Relaxed structures from a DFT study of the aqueous cleavage of the Si-N bond of SiH-NH at a corner of the cage Si4(NH)6, whose other corners bear H (a cluster model of silicon nitride) by water (helped by H3PO4); 3 further explicit waters

They can include metastable forms and fragments. Learned potentials proposed many of the starting structures.

The reactants' complex (21 H, 6 N, 8 O, 1 P and 4 Si atoms, singlet), relaxed in B3LYP-D4 in a continuum of water:
40
pbc="F F F"
N -1.465 -2.236 2.883
Si -2.802 -1.599 1.971
N -2.455 -1.991 0.304
Si -0.924 -1.523 -0.302
N 0.314 -2.078 0.742
Si 0.124 -1.713 2.434
N 0.147 0.052 2.493
Si -1.176 0.839 1.667
N -2.691 0.14 2.066
N -0.878 0.323 -0.052
O -2.071 1.376 -2.432
O 4.149 1.403 -0.463
P 2.848 0.756 -0.131
O 1.591 1.377 -0.728
O 2.844 -0.803 -0.501
O 2.697 0.723 1.459
O 2.048 -1.359 -2.956
O 0.585 0.98 -3.179
O 0.661 3.877 -0.162
H -1.531 -3.236 3.097
H -4.109 -2.102 2.414
H -3.232 -1.894 -0.355
H -0.718 -1.764 -1.732
H 1.259 -1.914 0.371
H 1.188 -2.287 3.27
H 0.282 0.429 3.438
H -1.141 2.298 1.796
H -3.219 0.605 2.808
H 0.07 0.69 -0.335
H 1.05 2.991 -0.358
H -1.174 1.241 -2.82
H -2.64 0.737 -2.888
H 1.012 1.22 -2.314
H 2.585 -1.008 -1.452
H 2.773 -1.382 -3.6
H 1.513 -0.563 -3.193
H 1.781 0.502 1.793
H 0.931 1.613 -3.827
H 1.311 4.509 -0.499
H -1.538 0.771 -0.726

The products' complex (21 H, 6 N, 8 O, 1 P and 4 Si atoms, singlet), relaxed in B3LYP-D4 in a continuum of water:
40
pbc="F F F"
N 1.934 -2.858 1.394
Si 1.592 -2.313 -0.205
N -0.137 -2.202 -0.274
Si -1.301 -2.148 0.973
N -0.523 -2.166 2.482
Si 1.189 -1.914 2.637
N 1.555 -0.269 2.242
Si 2.387 0.413 0.897
N 2.263 -0.707 -0.438
N -2.169 -0.552 0.709
O 2.367 3.326 -1.694
O -0.006 2.7 -2.704
P -0.577 1.357 -2.066
O -0.655 1.5 -0.552
O 0.511 0.239 -2.406
O -1.849 1.036 -2.785
O -2.756 2.935 0.504
O -3.651 -0.622 -1.668
O 1.709 1.877 0.549
H 2.881 -3.201 1.563
H 2.148 -3.184 -1.255
H -0.487 -1.891 -1.184
H -2.407 -3.118 0.892
H -1.04 -2.521 3.287
H 1.608 -2.31 3.994
H 1.124 0.434 2.847
H 3.811 0.725 1.137
H -2.691 -0.235 1.535
H -2.853 -0.611 -0.089
H -3.539 2.533 0.1
H 2.27 2.873 -0.822
H 0.889 2.983 -2.344
H -1.518 0.215 0.425
H 3.079 -0.68 -1.058
H 1.135 -0.009 -1.663
H -1.998 2.448 0.103
H -3.027 0.01 -2.117
H -4.512 -0.179 -1.672
H 0.767 1.817 0.213
H 2.477 4.266 -1.486

An intermediate (21 H, 6 N, 8 O, 1 P and 4 Si atoms, singlet), relaxed in B3LYP-D4 in a continuum of water:
40
pbc="F F F"
N 2.649 -0.034 -1.76
Si 1.912 0.08 -0.195
N 1.374 1.752 -0.08
Si 0.231 2.298 -1.312
N 1.085 2.052 -2.805
Si 1.658 0.455 -3.077
N 0.178 -0.556 -2.87
Si -0.931 -0.475 -1.076
N 0.494 -0.924 -0.152
N -1.135 1.242 -1.229
O 1.239 -3.493 -1.232
O -1.342 2.631 4.109
P -1.155 2.142 2.588
O 0.431 2.199 2.43
O -1.841 3.132 1.71
O -1.614 0.697 2.486
O -2.082 -2.938 1.512
O -0.172 -1.562 2.887
O -2.119 -0.587 0.351
H 3.276 -0.824 -1.93
H 2.838 -0.277 0.892
H 2.184 2.383 -0.044
H -0.159 3.702 -1.122
H 0.749 2.561 -3.625
H 2.275 0.255 -4.397
H -0.526 -0.346 -3.587
H -1.75 -1.499 -1.745
H 0.268 -1.218 0.804
H -1.039 1.99 4.775
H -2.225 -1.525 0.709
H 0.557 -4.104 -0.916
H -0.639 -0.689 2.881
H 0.757 2.011 1.488
H -1.933 -0.004 1.179
H -1.685 -3.628 0.957
H -1.349 -2.614 2.095
H 0.386 -1.556 -2.976
H 0.082 -1.723 3.807
H 0.992 -2.623 -0.839
H -1.917 1.618 -0.69

An intermediate (21 H, 6 N, 8 O, 1 P and 4 Si atoms, singlet), relaxed in B3LYP-D4 in a continuum of water:
40
pbc="F F F"
N -1.648 0.872 -0.676
Si -1.351 1.524 0.937
N -2.863 1.287 1.763
Si -3.441 -0.33 1.781
N -3.564 -0.92 0.173
Si -2.102 -0.831 -0.762
N -0.854 -1.729 0.026
Si -0.198 -1.187 1.542
N -0.132 0.548 1.677
N -2.04 -1.265 2.46
O 2.238 -3.015 -1.413
O 2.205 0.378 -0.827
P 1.72 0.471 -2.27
O 1.178 -0.96 -2.713
O 0.428 1.39 -2.352
O 2.72 1.02 -3.24
O 3.85 3.336 -2.106
O 2.563 2.781 0.419
O 1.591 -1.325 0.854
H -2.343 1.449 -1.166
H -0.948 2.938 0.891
H -3.01 1.825 2.621
H -4.647 -0.534 2.596
H -4.153 -1.745 0.039
H -2.295 -1.282 -2.149
H -0.162 -2.118 -0.616
H 0.254 -2.087 2.615
H 0.808 0.939 1.6
H -1.847 -0.983 3.429
H 1.732 -3.836 -1.514
H 1.594 -1.747 -2.248
H -2.256 -2.268 2.507
H 2.085 -2.732 -0.492
H -0.313 1.162 -1.697
H 3.456 3.268 -1.212
H 3.497 2.542 -2.568
H 2.371 1.898 0.018
H 1.711 3.242 0.427
H 1.867 -0.604 0.125
H 2.299 -1.373 1.519
